Relaxed point defects in SrGeO3 (C2/c)

Each is one defect in a periodic cell, named by the atoms that it adds and removes. Nearby atoms may have rearranged, and its site needn't be the most stable one. Unless it was free, the lattice is the bulk crystal's, which may come from another functional.

Ge in place of one O atom (Ge19O53Sr18, charge +2), loosely relaxed in r2SCAN:
90
Lattice="-4.0967 0 10.4945 12.5624 0 -0.002 6.2812 10.9085 -0.001" pbc="T T T"
Sr 9.396 5.46 0.003
Sr 13.447 5.618 0.033
Sr 7.391 1.848 0.051
Sr 3.163 1.658 0.216
Sr 11.448 9.036 0.171
O 7.387 6.524 0.866
O 13.808 3.053 0.956
O 5.257 3.19 1.048
O 15.526 6.499 0.973
O 17.827 10.492 0.984
O 9.28 2.948 1.087
O 11.495 6.819 1.132
O 13.749 10.144 1.063
O 9.228 10.187 1.223
Ge 6.866 6.861 2.482
O 6.739 8.664 2.502
O 16.333 8.704 2.502
Ge 5.267 9.719 2.532
O 6.79 1.44 2.624
Ge 5.331 2.512 2.634
O 11.564 2.557 2.563
Ge 13.23 3.297 2.578
O 5.214 6.123 2.553
Ge 3.574 6.902 2.554
O 3.845 1.455 2.702
Ge 9.899 3.295 2.658
O 10.015 5.099 2.68
O 13.01 5.096 2.684
Ge 11.507 6.12 2.712
Ge 13.2 10.533 2.655
O 11.527 9.795 2.751
Ge 9.881 10.561 2.783
O 7.516 6.521 4.056
O 1.254 2.851 4.154
O 5.367 3.213 4.215
O 3.017 6.631 4.176
O 13.818 10.224 4.241
O 5.329 10.336 4.154
O 9.401 2.93 4.288
O 11.529 6.759 4.323
O 9.278 10.308 4.392
Sr 11.536 1.635 4.992
Sr 7.385 8.879 5.09
Sr 3.324 1.99 5.22
Sr 5.32 5.464 5.202
Sr 9.351 5.487 5.237
Sr 13.695 5.554 5.214
Sr 7.386 1.8 5.253
Sr 11.595 9.043 5.302
Sr 15.75 9.127 5.252
O 5.395 0.711 6.235
O 3.324 4.231 6.198
O 5.418 7.932 6.204
O 9.562 0.521 6.28
O 7.26 4.404 6.336
O 9.353 7.665 6.28
O 13.523 7.951 6.323
O 11.878 3.832 6.441
O 0.371 1.341 7.099
Ge 0.81 3.212 7.57
O 7.875 9.592 7.559
O 3.095 1.114 7.75
Ge 4.768 0.368 7.812
Ge 9.517 1.291 7.835
Ge 10.748 3.404 7.806
Ge 3.279 4.783 7.848
Ge 4.895 7.65 7.839
Ge 9.321 8.469 7.806
O 10.834 9.472 7.824
O 7.899 2.175 7.891
Ge 7.776 4.001 7.931
O 1.775 5.83 7.897
O 4.745 5.846 7.914
Ge 1.589 7.64 7.909
O 3.233 8.401 7.861
O 9.516 4.696 7.963
Ge 1.486 0.376 8.091
O -0.472 3.555 9.011
O -2.875 0.559 9.401
O 5.367 0.704 9.401
O 3.293 4.046 9.417
O 9.265 7.823 9.407
O 5.507 8.048 9.407
O 7.266 4.342 9.547
O 0.989 7.969 9.501
O 1.14 0.526 9.779
Sr 11.569 9.108 10.432
Sr 3.279 9.177 10.431
Sr 7.336 1.793 10.481
Sr 1.126 5.371 10.461

Ge in place of one O atom (Ge19O53Sr18, charge +4), loosely relaxed in r2SCAN:
90
Lattice="-4.0967 0 10.4945 12.5624 0 -0.002 6.2812 10.9085 -0.001" pbc="T T T"
Sr 7.473 1.907 0.034
Sr 15.677 9.047 -0.002
Sr 3.311 2.443 0.097
Sr 9.4 5.238 0.126
Sr 7.024 8.847 0.148
Sr 11.36 1.802 0.188
O 8.992 10.523 0.729
O 13.71 10.225 0.891
O 13.732 2.93 0.984
O 5.381 3.296 1.03
O 7.491 6.585 1.025
O 11.418 6.721 0.985
O 17.855 10.396 1.004
O 15.542 6.507 1.095
O 9.282 2.902 1.187
O 11.387 9.898 2.253
O 3.794 1.573 2.441
Ge 9.801 10.716 2.389
Ge 13.092 10.562 2.481
O 6.757 1.455 2.566
Ge 5.332 2.562 2.601
Ge 13.201 3.308 2.603
O 13.013 5.104 2.576
O 5.249 6.09 2.624
Ge 11.509 6.114 2.614
O 6.677 8.641 2.642
O 16.311 8.702 2.578
Ge 5.224 9.749 2.625
O 11.556 2.539 2.689
O 10.034 5.062 2.718
Ge 6.892 6.83 2.652
Ge 3.604 6.878 2.667
Ge 9.889 3.26 2.773
O 9.163 10.278 3.919
O 13.604 10.128 4.071
O 1.294 2.995 4.174
O 5.295 3.161 4.21
O 7.503 6.491 4.23
O 11.574 6.872 4.159
O 5.231 10.473 4.183
O 3.089 6.615 4.301
O 9.327 2.897 4.364
Sr 7.377 9.06 5.14
Sr 15.62 9.137 5.117
Sr 7.322 1.732 5.233
Sr -0.886 1.792 5.174
Sr 3.193 1.963 5.245
Sr 13.668 5.513 5.214
Sr 11.512 9.064 5.166
Sr 5.384 5.355 5.288
Sr 9.461 5.462 5.274
O 0.985 0.596 6.242
O 5.24 0.722 6.243
O 11.698 4.34 6.169
O 9.487 7.74 6.198
O 5.33 8.015 6.17
O 9.578 0.449 6.274
O 13.453 8.024 6.286
O 3.411 4.177 6.369
O 7.158 3.923 6.486
Ge 1.54 0.202 7.81
Ge 9.813 1.069 7.849
Ge 11.177 4.065 7.787
O 1.789 5.879 7.844
Ge 4.73 7.815 7.761
Ge 9.557 8.344 7.809
Ge 4.793 0.354 7.877
O 9.467 4.645 7.866
Ge 3.297 4.883 7.936
Ge 1.482 7.661 7.86
O 3.1 8.536 7.944
O 8.026 9.343 7.922
O 10.976 9.456 7.866
O -1.387 2.228 7.955
Ge 7.901 3.746 8.031
O 3.073 1.032 8.119
O 4.694 6.096 8.208
O 8.358 1.944 8.372
O 5.434 8.744 9.18
O 0.506 0.401 9.316
O -0.765 4.523 9.34
O 5.466 0.748 9.415
O 9.591 7.617 9.382
Ge 5.139 10.528 9.375
O 3.278 4.113 9.479
O 0.939 7.925 9.493
O 7.276 4.165 9.588
Sr 1.153 5.507 10.484
Sr 9.516 5.457 10.485
Sr 7.723 8.8 10.482

Ge in place of one O atom (Ge19O53Sr18, charge +6), loosely relaxed in r2SCAN:
90
Lattice="-4.0967 0 10.4945 12.5624 0 -0.002 6.2812 10.9085 -0.001" pbc="T T T"
Sr 3.135 1.591 0.022
Sr 5.229 5.422 0.027
Sr 15.656 9.158 0.001
Sr 7.413 1.857 0.106
Sr 11.404 9.076 0.078
O 13.806 3.158 0.675
O 7.462 6.511 0.837
O 5.124 3.185 0.989
O 15.522 6.424 1
O 13.67 10.267 0.968
O 17.746 10.474 1.043
O 9.467 2.849 1.117
O 11.586 6.824 1.092
O 9.219 10.226 1.111
Ge 13.071 3.505 2.148
Ge 6.909 6.859 2.437
O 5.266 6.102 2.527
O 6.738 8.654 2.487
O 6.657 1.501 2.627
Ge 5.177 2.554 2.595
O 10.15 5.05 2.648
Ge 3.6 6.825 2.569
O 16.312 8.627 2.554
Ge 5.236 9.668 2.561
Ge 13.136 10.589 2.582
O 3.658 1.521 2.66
Ge 9.979 3.257 2.7
Ge 11.534 6.2 2.686
O 11.468 9.847 2.668
Ge 9.824 10.6 2.693
O 11.766 2.537 2.774
O 13.096 5.114 2.8
O 7.567 6.505 4.003
O 13.796 10.233 4.139
O 5.188 3.226 4.209
O 3.088 6.479 4.204
O 5.315 10.289 4.184
O 9.467 2.901 4.31
O 11.547 6.864 4.269
O 9.271 10.357 4.331
Sr 7.417 8.868 5.026
Sr 5.486 5.503 5.092
Sr 11.269 1.427 5.192
Sr 7.38 1.799 5.169
Sr 9.374 5.541 5.17
Sr 13.609 5.949 5.248
Sr 15.713 9.054 5.165
Sr 11.594 9.164 5.238
Sr 3.488 1.754 5.26
O 5.456 7.916 6.144
O 12.129 3.903 6.2
O 9.429 7.681 6.229
O 9.312 0.34 6.266
O 5.468 0.74 6.257
O 7.399 4.423 6.296
O 13.513 8.116 6.359
O 2.519 3.819 6.596
O 0.914 1.487 6.696
Ge 0.967 3.201 7.174
O 7.976 9.678 7.394
O 4.641 5.727 7.54
Ge 11.093 3.731 7.725
Ge 4.906 7.582 7.746
Ge 9.391 8.526 7.726
O 3.268 1.196 7.85
O -1.734 2.012 7.789
O 1.704 5.934 7.835
O 10.918 9.489 7.778
Ge 4.901 0.359 7.855
Ge 9.304 0.986 7.863
O 7.956 2.194 7.869
Ge 7.88 3.993 7.887
O 9.704 4.742 7.905
Ge 1.575 7.772 7.942
O 3.276 8.374 7.867
Ge 1.674 0.415 7.992
Ge 3.16 4.908 7.975
O 0.09 3.703 8.689
O 5.564 7.771 9.33
O 9.255 7.968 9.351
O -3.14 0.39 9.47
O 5.443 0.669 9.454
O 3.226 4.1 9.476
O 7.4 4.422 9.482
O 0.99 8.007 9.545
O 1.056 0.601 9.576
Sr 9.389 5.839 10.34
Sr 7.347 1.67 10.422
Sr 5.388 5.448 10.491
Sr 3.257 9.073 10.474

Ge in place of one O atom (Ge19O53Sr18, charge -2), loosely relaxed in r2SCAN:
90
Lattice="-4.0967 0 10.4945 12.5624 0 -0.002 6.2812 10.9085 -0.001" pbc="T T T"
Sr 9.397 5.497 0.029
Sr 7.306 9.095 0.05
Sr 3.124 1.865 0.057
Sr 7.341 1.872 0.149
Sr 5.155 5.392 0.102
Sr 15.656 9.028 0.143
O 13.451 3.037 0.503
O 5.309 3.087 0.962
O 7.402 6.57 1.003
O 15.516 6.682 0.994
O 13.677 10.255 0.979
O 9.473 2.795 1.15
O 11.255 6.965 1.051
O 9.23 10.122 1.116
O 17.765 10.429 1.104
Ge 13.46 3.419 2.239
O 12.915 5.201 2.349
O 6.556 1.466 2.616
O 10.028 5.059 2.649
Ge 11.457 6.194 2.582
Ge 6.817 6.872 2.617
O 16.303 8.561 2.645
O 6.705 8.683 2.643
O 11.525 9.682 2.632
Ge 13.094 10.618 2.589
O 3.742 1.31 2.702
Ge 4.958 2.742 2.678
Ge 10.114 3.249 2.695
O 5.21 6.074 2.685
Ge 3.369 6.503 2.735
Ge 5.149 9.636 2.654
Ge 9.883 10.45 2.692
O 11.841 2.652 2.825
Ge 2.923 4.045 3.256
O 7.516 6.549 4.174
O 11.54 6.799 4.211
O 13.759 10.218 4.152
O 5.244 10.405 4.22
O 9.458 2.873 4.266
O 5.534 3.109 4.342
O 9.358 10.103 4.325
O 3.061 6.829 4.496
Sr 7.39 1.786 5.143
Sr 9.417 5.444 5.228
Sr 7.356 9.02 5.2
Sr 11.579 9.034 5.235
Sr 15.7 9.137 5.191
Sr -1.069 1.674 5.274
Sr 3.354 1.805 5.342
Sr 5.288 5.379 5.284
Sr 13.641 5.608 5.308
O 11.756 4.228 6.196
O 9.462 0.449 6.307
O 5.447 0.645 6.289
O 1.016 0.868 6.274
O 7.283 4.34 6.291
O 9.412 7.642 6.302
O 5.45 7.958 6.268
O 3.168 3.964 6.444
O 13.396 7.947 6.408
Ge 11.173 3.942 7.811
O 9.529 4.711 7.829
Ge 4.819 7.631 7.842
O 3.17 8.388 7.848
Ge 9.413 8.419 7.844
O 10.928 9.403 7.829
O 7.965 9.515 7.76
Ge 4.861 0.288 7.889
Ge 1.548 0.414 7.864
O 3.23 1.089 7.933
Ge 9.461 1.116 7.903
O -1.599 2.142 7.885
O 7.995 2.187 7.934
Ge 7.849 3.996 7.886
O 1.724 5.814 7.933
O 4.656 5.826 7.874
Ge 3.198 4.742 7.975
Ge 1.534 7.622 7.958
O -0.76 4.335 9.37
O 7.208 4.466 9.415
O 9.355 7.782 9.447
O 5.413 7.997 9.423
O -3.073 0.36 9.453
O 5.483 0.606 9.456
O 0.908 0.69 9.45
O 3.269 4.11 9.583
O 0.99 7.968 9.563
Sr 9.525 5.566 10.38
Sr 7.367 1.684 10.49
Sr 7.322 9.118 10.482

Ge in place of one O atom (Ge19O53Sr18, charge -4), loosely relaxed in r2SCAN:
90
Lattice="-4.0967 0 10.4945 12.5624 0 -0.002 6.2812 10.9085 -0.001" pbc="T T T"
Sr 5.197 5.418 0.006
O 13.726 2.83 0.957
O 7.381 6.571 0.988
O 13.801 10.207 0.994
O 17.893 10.516 0.986
O 9.31 2.887 1.102
O 5.246 3.25 1.099
O 15.568 6.574 1.09
O 11.651 6.945 1.078
O 9.155 10.281 1.116
O 13.03 5.043 2.533
O 10.103 5.109 2.548
O 11.491 9.813 2.544
O 6.739 1.422 2.645
Ge 13.205 3.231 2.572
Ge 11.591 6.148 2.601
Ge 6.89 6.94 2.612
O 6.762 8.749 2.619
O 16.376 8.773 2.571
Ge 5.301 9.821 2.579
Ge 13.17 10.518 2.573
O 3.785 1.469 2.662
Ge 5.279 2.499 2.655
O 11.546 2.509 2.688
Ge 9.918 3.303 2.669
O 5.229 6.21 2.708
Ge 3.583 6.974 2.675
Ge 9.845 10.574 2.678
O 1.342 2.999 4.13
O 7.612 6.56 4.124
O 13.755 10.049 4.128
O 5.308 3.225 4.22
O 2.915 6.65 4.234
O 11.6 6.768 4.218
O 5.282 10.507 4.167
O 9.273 3.063 4.255
O 9.34 10.19 4.291
Sr 11.602 9.041 5.231
Sr 3.166 1.861 5.343
Sr 1.073 5.387 5.293
Sr 5.268 5.456 5.311
Sr 9.443 5.489 5.286
Sr 15.773 9.211 5.344
Sr 7.329 1.943 5.368
Sr 7.297 9.18 5.362
Sr -1.085 1.663 5.491
O 5.369 7.757 6.023
O 9.176 0.633 6.13
O 5.381 0.683 6.214
O 1.156 0.873 6.204
O 3.193 4.117 6.299
O 11.649 4.24 6.286
O 9.57 7.697 6.275
O 7.237 4.487 6.354
O 13.395 7.867 6.36
Ge 4.772 0.358 7.823
O 4.695 5.929 7.823
Ge 5.031 7.948 7.831
O 11.078 9.442 7.839
Ge 1.223 0.327 7.935
Ge 9.343 0.687 7.942
O 3.137 1.042 7.882
O 7.834 2.265 7.925
Ge 11.023 3.938 7.895
Ge 7.804 4.027 7.942
O 9.45 4.845 7.905
Ge 3.28 4.862 7.874
O 1.683 5.749 7.915
Ge 1.53 7.562 7.918
O 3.144 8.305 7.851
Ge 9.581 8.408 7.86
O 8.121 9.427 7.886
O -1.854 2.199 8.037
Ge 5.238 10.36 8.056
O 5.441 0.689 9.405
O 3.284 4.099 9.444
O -0.825 4.363 9.432
O 9.66 7.695 9.44
O 0.974 7.88 9.546
O 7.307 4.425 9.581
O 5.408 7.658 9.616
O 1.265 0.821 9.703
Sr -0.843 1.811 10.436
Sr 3.302 1.836 10.42
Sr 7.318 1.85 10.399
Sr 3.339 9.036 10.39
Sr 7.266 9.106 10.401
Sr 5.273 5.447 10.451
Sr 9.539 5.524 10.479
Sr 11.622 9.109 10.453

Ge in place of one O atom (Ge19O53Sr18, charge +3, atomic moments summing to 0.8 μB), loosely relaxed in r2SCAN:
90
Lattice="-4.0967 0 10.4945 12.5624 0 -0.002 6.2812 10.9085 -0.001" pbc="T T T"
Sr 5.168 5.384 0.043
Sr 9.418 5.445 0.041
Sr 13.459 5.635 0.026
Sr 7.388 1.849 0.095
Sr 11.416 9.017 0.109
Sr 3.155 1.669 0.229
O 7.397 6.567 0.84
O 13.802 3.089 0.922
O 15.525 6.506 1.019
O 13.726 10.224 1.044
O 17.814 10.502 1.012
O 9.281 2.95 1.091
O 5.224 3.201 1.097
O 11.495 6.826 1.112
O 9.244 10.144 1.179
O 11.572 2.574 2.546
Ge 6.893 6.898 2.459
O 6.758 8.695 2.506
Ge 13.241 3.313 2.553
O 5.243 6.152 2.559
Ge 3.584 6.897 2.597
O 16.336 8.699 2.567
Ge 5.271 9.728 2.556
O 3.819 1.413 2.69
O 6.747 1.465 2.688
Ge 5.271 2.513 2.679
Ge 9.908 3.303 2.657
O 10.011 5.111 2.66
O 13.004 5.112 2.691
Ge 11.501 6.135 2.692
O 11.535 9.769 2.726
Ge 9.887 10.517 2.743
Ge 13.184 10.553 2.653
O 7.532 6.535 4.036
O 1.273 2.823 4.106
O 3.065 6.558 4.226
O 13.823 10.224 4.227
O 5.347 10.34 4.18
O 9.429 2.952 4.297
O 5.226 3.207 4.271
O 11.51 6.782 4.302
O 9.293 10.276 4.362
Sr 11.568 1.651 4.958
Sr 5.424 5.495 5.112
Sr 7.403 8.887 5.095
Sr 3.26 1.842 5.202
Sr 9.361 5.514 5.215
Sr 13.613 5.646 5.18
Sr 15.762 9.146 5.249
Sr 7.403 1.797 5.253
Sr 11.59 9.065 5.293
O 5.415 0.706 6.242
O 5.439 7.909 6.172
O 9.606 0.531 6.271
O 7.293 4.417 6.306
O 9.38 7.677 6.281
O 13.514 7.965 6.323
O 12.049 3.828 6.47
O 2.512 3.845 6.569
O 0.636 1.416 6.951
Ge 0.893 3.19 7.557
O 4.581 5.729 7.563
O 7.918 9.611 7.556
Ge 4.843 0.362 7.843
O 3.184 1.133 7.843
Ge 9.55 1.297 7.824
Ge 10.817 3.419 7.799
Ge 4.86 7.555 7.766
O 3.235 8.359 7.847
Ge 9.362 8.473 7.811
O 10.876 9.471 7.837
O 7.95 2.198 7.875
Ge 7.826 4.022 7.897
O 9.58 4.707 7.91
Ge 1.547 7.692 7.927
Ge 3.126 4.807 7.969
O 1.667 5.871 7.989
Ge 1.575 0.39 8.093
O -0.424 3.566 9.024
O 5.512 7.803 9.344
O -2.846 0.562 9.387
O 5.435 0.698 9.429
O 9.283 7.84 9.414
O 3.28 4.114 9.531
O 7.286 4.386 9.496
O 0.987 8.07 9.516
O 1.086 0.546 9.737
Sr 3.257 9.176 10.419
Sr 7.365 1.806 10.484
Sr 11.562 9.146 10.478

Ge in place of one O atom (Ge19O53Sr18, charge +5, atomic moments summing to 0.7 μB), loosely relaxed in r2SCAN:
90
Lattice="-4.0967 0 10.4945 12.5624 0 -0.002 6.2812 10.9085 -0.001" pbc="T T T"
Sr 3.087 1.628 0.042
Sr 11.493 1.761 0.009
Sr 5.22 5.43 0.022
Sr 9.482 5.446 0.041
Sr 7.442 1.87 0.106
Sr 11.406 9.045 0.064
O 13.736 3.155 0.738
O 7.442 6.542 0.832
O 5.136 3.208 1.002
O 15.548 6.456 0.988
O 13.682 10.269 0.956
O 17.758 10.482 1.033
O 9.432 2.892 1.113
O 11.519 6.838 1.095
O 9.214 10.214 1.098
Ge 13.354 3.345 2.437
Ge 6.911 6.885 2.441
O 5.273 6.119 2.53
O 6.747 8.679 2.495
O 3.7 1.489 2.645
O 6.668 1.495 2.62
Ge 5.191 2.55 2.594
Ge 3.607 6.844 2.565
O 16.323 8.646 2.554
Ge 5.245 9.694 2.561
Ge 13.139 10.584 2.57
Ge 10.032 3.27 2.685
O 10.094 5.075 2.657
O 13.07 5.123 2.725
Ge 11.545 6.146 2.672
O 11.48 9.829 2.65
Ge 9.836 10.578 2.673
O 11.734 2.558 2.75
O 7.559 6.533 4.011
O 13.796 10.226 4.128
O 5.189 3.218 4.21
O 3.106 6.502 4.203
O 5.315 10.295 4.191
O 9.443 2.918 4.288
O 11.529 6.852 4.253
O 9.28 10.338 4.312
Sr 11.266 1.467 5.138
Sr 5.487 5.501 5.081
Sr 9.382 5.543 5.14
Sr 7.421 8.881 5.05
Sr 3.454 1.752 5.23
Sr 7.383 1.807 5.16
Sr 13.595 5.92 5.172
Sr 11.578 9.132 5.226
Sr 15.714 9.068 5.162
O 5.457 7.916 6.141
O 5.447 0.73 6.243
O 12.127 3.907 6.187
O 9.427 7.683 6.24
O 9.308 0.353 6.256
O 7.403 4.432 6.275
O 13.506 8.095 6.324
O 2.509 3.793 6.607
O 0.908 1.473 6.704
Ge 0.944 3.191 7.177
O 4.618 5.726 7.509
O 7.982 9.657 7.45
Ge 11.104 3.741 7.726
Ge 4.893 7.574 7.736
O -1.737 2.023 7.776
O 1.692 5.922 7.815
O 3.261 8.366 7.838
Ge 9.403 8.489 7.761
O 10.916 9.485 7.799
Ge 4.913 0.36 7.857
Ge 9.301 1.002 7.854
O 3.267 1.182 7.868
O 7.961 2.217 7.861
Ge 7.882 4.017 7.871
O 9.709 4.745 7.91
Ge 1.561 7.755 7.908
Ge 1.668 0.409 8.017
Ge 3.148 4.9 7.969
O 0.092 3.704 8.708
O 5.535 7.774 9.323
O 5.495 0.686 9.438
O 7.359 4.456 9.443
O 9.278 7.891 9.371
O -3.141 0.394 9.455
O 3.22 4.115 9.481
O 0.99 8.004 9.514
O 1.035 0.613 9.592
Sr 9.352 5.728 10.481
Sr 3.244 9.088 10.457
Sr 11.571 9.156 10.485

Ge in place of one O atom (Ge19O53Sr18, charge -1, atomic moments summing to 0.5 μB), loosely relaxed in r2SCAN:
90
Lattice="-4.0967 0 10.4945 12.5624 0 -0.002 6.2812 10.9085 -0.001" pbc="T T T"
Sr 11.479 1.716 0.02
Sr 9.386 5.465 0.002
Sr 7.317 9.089 0.033
Sr 3.128 1.848 0.059
Sr 7.369 1.856 0.096
Sr 5.172 5.394 0.068
Sr 15.666 9.052 0.088
O 13.504 3.019 0.688
O 5.359 3.106 0.99
O 7.406 6.552 0.994
O 15.51 6.717 0.998
O 11.272 6.921 1.05
O 13.694 10.245 0.975
O 9.244 10.124 1.103
O 17.756 10.435 1.096
O 9.455 2.8 1.161
Ge 13.405 3.406 2.416
O 12.904 5.194 2.472
O 6.615 1.443 2.622
Ge 11.425 6.189 2.605
Ge 6.835 6.879 2.606
O 6.709 8.689 2.629
O 11.539 9.677 2.629
Ge 13.126 10.575 2.59
O 3.794 1.307 2.689
Ge 5.113 2.62 2.679
Ge 10.054 3.251 2.724
O 9.997 5.059 2.667
O 5.201 6.123 2.674
Ge 3.412 6.691 2.724
O 16.3 8.598 2.65
Ge 5.171 9.665 2.651
Ge 9.895 10.44 2.678
O 11.779 2.639 2.894
Ge 3.091 4.137 2.956
O 7.506 6.544 4.17
O 11.493 6.822 4.222
O 13.774 10.205 4.161
O 5.239 10.405 4.226
O 9.404 2.878 4.295
O 9.348 10.127 4.307
O 5.515 3.08 4.356
O 3.03 6.827 4.476
Sr 7.396 1.765 5.209
Sr 7.359 9.023 5.21
Sr 11.558 9.044 5.248
Sr 15.707 9.143 5.229
Sr -1.102 1.669 5.307
Sr 3.341 1.793 5.306
Sr 5.315 5.393 5.259
Sr 9.403 5.452 5.253
Sr 13.587 5.658 5.27
O 11.756 4.234 6.208
O 9.454 0.438 6.337
O 5.419 0.64 6.271
O 1.012 0.868 6.268
O 3.081 4.006 6.302
O 7.264 4.341 6.321
O 9.405 7.662 6.301
O 5.444 7.941 6.251
O 13.39 7.961 6.398
Ge 11.174 3.949 7.826
O 4.628 5.792 7.811
Ge 4.813 7.598 7.823
O 3.171 8.372 7.839
O 7.965 9.52 7.773
Ge 4.855 0.301 7.882
Ge 1.547 0.421 7.861
O 3.228 1.106 7.907
Ge 9.466 1.118 7.927
O -1.6 2.147 7.899
O 7.997 2.183 7.944
Ge 7.852 3.994 7.907
Ge 3.155 4.728 7.875
O 9.527 4.713 7.852
O 1.694 5.81 7.895
Ge 1.528 7.618 7.945
Ge 9.409 8.417 7.855
O 10.921 9.413 7.857
O 5.488 0.64 9.444
O -0.77 4.325 9.396
O 9.354 7.758 9.449
O 5.413 7.938 9.409
O -3.063 0.383 9.487
O 0.93 0.698 9.457
O 3.243 4.063 9.469
O 7.237 4.422 9.462
O 1.001 7.952 9.558
Sr 9.513 5.546 10.436
Sr 7.323 9.086 10.47

Ge in place of one O atom (Ge19O53Sr18, charge -3, atomic moments summing to 0.5 μB), loosely relaxed in r2SCAN:
90
Lattice="-4.0967 0 10.4945 12.5624 0 -0.002 6.2812 10.9085 -0.001" pbc="T T T"
Sr 5.204 5.426 0.002
O 13.721 2.834 0.96
O 7.388 6.606 0.981
O 13.795 10.2 0.997
O 17.874 10.519 1.003
O 9.295 2.889 1.109
O 5.251 3.256 1.102
O 15.572 6.568 1.082
O 11.617 6.915 1.077
O 9.163 10.302 1.076
O 13.022 5.04 2.534
O 11.494 9.821 2.532
O 6.753 1.433 2.634
O 3.796 1.478 2.649
Ge 13.197 3.231 2.573
O 10.083 5.099 2.571
Ge 11.576 6.131 2.61
Ge 6.889 6.949 2.61
O 6.748 8.757 2.613
O 16.364 8.766 2.581
Ge 5.281 9.824 2.595
Ge 13.17 10.535 2.574
Ge 9.85 10.587 2.64
Ge 5.293 2.508 2.662
O 11.536 2.511 2.691
Ge 9.901 3.294 2.676
O 5.236 6.206 2.701
Ge 3.585 6.963 2.667
O 1.317 2.986 4.139
O 7.615 6.585 4.125
O 13.747 10.089 4.14
O 5.326 3.21 4.235
O 2.914 6.645 4.228
O 11.595 6.764 4.22
O 9.324 10.188 4.242
O 5.26 10.507 4.183
O 9.29 3.022 4.274
Sr 11.587 9.037 5.219
Sr 3.152 1.861 5.33
Sr 1.072 5.39 5.292
Sr 5.28 5.443 5.295
Sr 9.438 5.481 5.286
Sr 7.329 9.135 5.326
Sr 15.725 9.168 5.311
Sr -1.067 1.702 5.429
Sr 7.359 1.882 5.377
O 5.342 7.774 5.993
O 9.263 0.567 6.245
O 5.367 0.678 6.214
O 1.124 0.83 6.202
O 3.21 4.122 6.301
O 11.651 4.225 6.283
O 7.24 4.471 6.346
O 9.564 7.693 6.271
O 13.399 7.881 6.346
Ge 4.768 0.349 7.823
O 4.696 5.964 7.828
Ge 5.008 7.931 7.797
O 3.138 8.326 7.843
O 11.074 9.435 7.841
Ge 1.27 0.317 7.935
O 3.121 1.032 7.873
O 7.84 2.256 7.921
Ge 11.031 3.928 7.894
Ge 7.804 4.023 7.935
O 9.454 4.826 7.907
Ge 3.283 4.873 7.871
O 1.691 5.764 7.907
Ge 1.525 7.576 7.909
Ge 9.585 8.392 7.86
O 8.128 9.417 7.883
Ge 9.312 0.752 8.05
O -1.841 2.184 8.047
Ge 5.283 10.34 8.065
O 5.424 0.695 9.403
O 3.302 4.121 9.442
O -0.814 4.353 9.43
O 9.642 7.696 9.451
O 0.983 7.892 9.541
O 7.295 4.42 9.569
O 5.411 7.747 9.592
O 1.251 0.79 9.709
Sr 3.294 1.855 10.422
Sr 7.29 1.856 10.429
Sr 3.309 9.048 10.407
Sr 7.361 9.071 10.427
Sr -0.82 1.876 10.464
Sr 5.29 5.498 10.452
Sr 9.541 5.514 10.481
Sr 11.627 9.11 10.459

Ge in place of one Sr atom (Ge19O54Sr17, charge +2), loosely relaxed in r2SCAN:
90
Lattice="-4.0967 0 10.4945 12.5624 0 -0.002 6.2812 10.9085 -0.001" pbc="T T T"
Sr 7.25 1.848 0.022
Sr 9.45 5.336 0.03
Sr 5.233 5.424 0.006
Sr 7.389 9.075 0.007
Sr 11.478 8.922 0.139
Sr 3.138 1.58 0.219
O 5.125 3.148 1.005
O 7.486 6.635 1.014
O 17.729 10.558 1.021
O 13.713 10.211 1.057
O 1.656 3.177 1.203
O 11.572 6.578 1.152
O 15.411 6.851 1.159
O 9.274 10.114 1.204
O 8.943 2.95 1.351
O 11.614 2.732 1.818
Ge 5.181 2.516 2.615
Ge 10.072 3.093 2.636
Ge 13.166 3.186 2.561
O 5.173 6.29 2.574
Ge 6.83 7.023 2.574
O 6.681 8.846 2.644
Ge 5.27 9.989 2.645
O 3.748 1.4 2.738
O 6.648 1.451 2.652
Ge 3.558 7.113 2.716
O 11.552 9.75 2.744
Ge 13.184 10.562 2.67
Ge 11.581 5.972 2.777
Ge 9.896 10.495 2.779
O 10.118 4.888 2.909
O 16.396 8.92 2.881
O 13.052 4.928 3.005
O 0.661 2.299 4.111
O 10.158 2.313 4.238
O 5.211 3.257 4.175
O 7.432 6.653 4.154
O 5.468 10.84 4.19
O 3.001 6.726 4.321
O 11.544 6.797 4.31
O 13.831 10.315 4.267
O 9.32 10.222 4.389
Ge -0.832 1.624 5.188
Sr 3.023 1.894 5.208
Sr 7.225 1.885 5.157
Sr 5.266 5.462 5.213
Sr 9.335 5.637 5.201
Sr 7.333 9.063 5.209
Sr 11.563 9.057 5.315
Sr 13.641 5.613 5.382
Sr 15.736 9.199 5.362
O 11.834 3.461 6.096
O 5.318 0.773 6.202
O 3.097 4.113 6.243
O 7.26 4.27 6.164
O 5.388 7.967 6.23
O 10.396 0.664 6.274
O 0.605 0.889 6.294
O 9.395 7.752 6.276
O 13.51 8.053 6.409
O 8.231 2.077 7.549
O 9.612 4.666 7.538
O 2.981 1.141 7.676
Ge 7.977 3.903 7.704
Ge 11.259 3.914 7.728
O 7.853 9.531 7.687
Ge 1.336 0.401 7.844
Ge 4.653 0.429 7.769
Ge 9.785 1.181 7.846
O 4.734 5.775 7.82
Ge 9.338 8.481 7.84
Ge 3.227 4.762 7.852
O 1.804 5.879 7.898
Ge 4.888 7.589 7.854
O 3.252 8.391 7.91
O 10.819 9.534 7.866
Ge 1.587 7.669 7.979
O -1.61 2.347 8.507
O -0.674 4.902 8.986
O -3.113 0.272 9.28
O 5.262 0.835 9.339
O 7.422 4.161 9.329
O 3.25 4.062 9.436
O 9.327 7.772 9.417
O 5.516 7.879 9.443
O 0.929 0.61 9.51
O 1.025 8 9.585
Sr 7.385 1.635 10.123
Sr 9.656 5.51 10.411
Sr 11.55 9.142 10.463
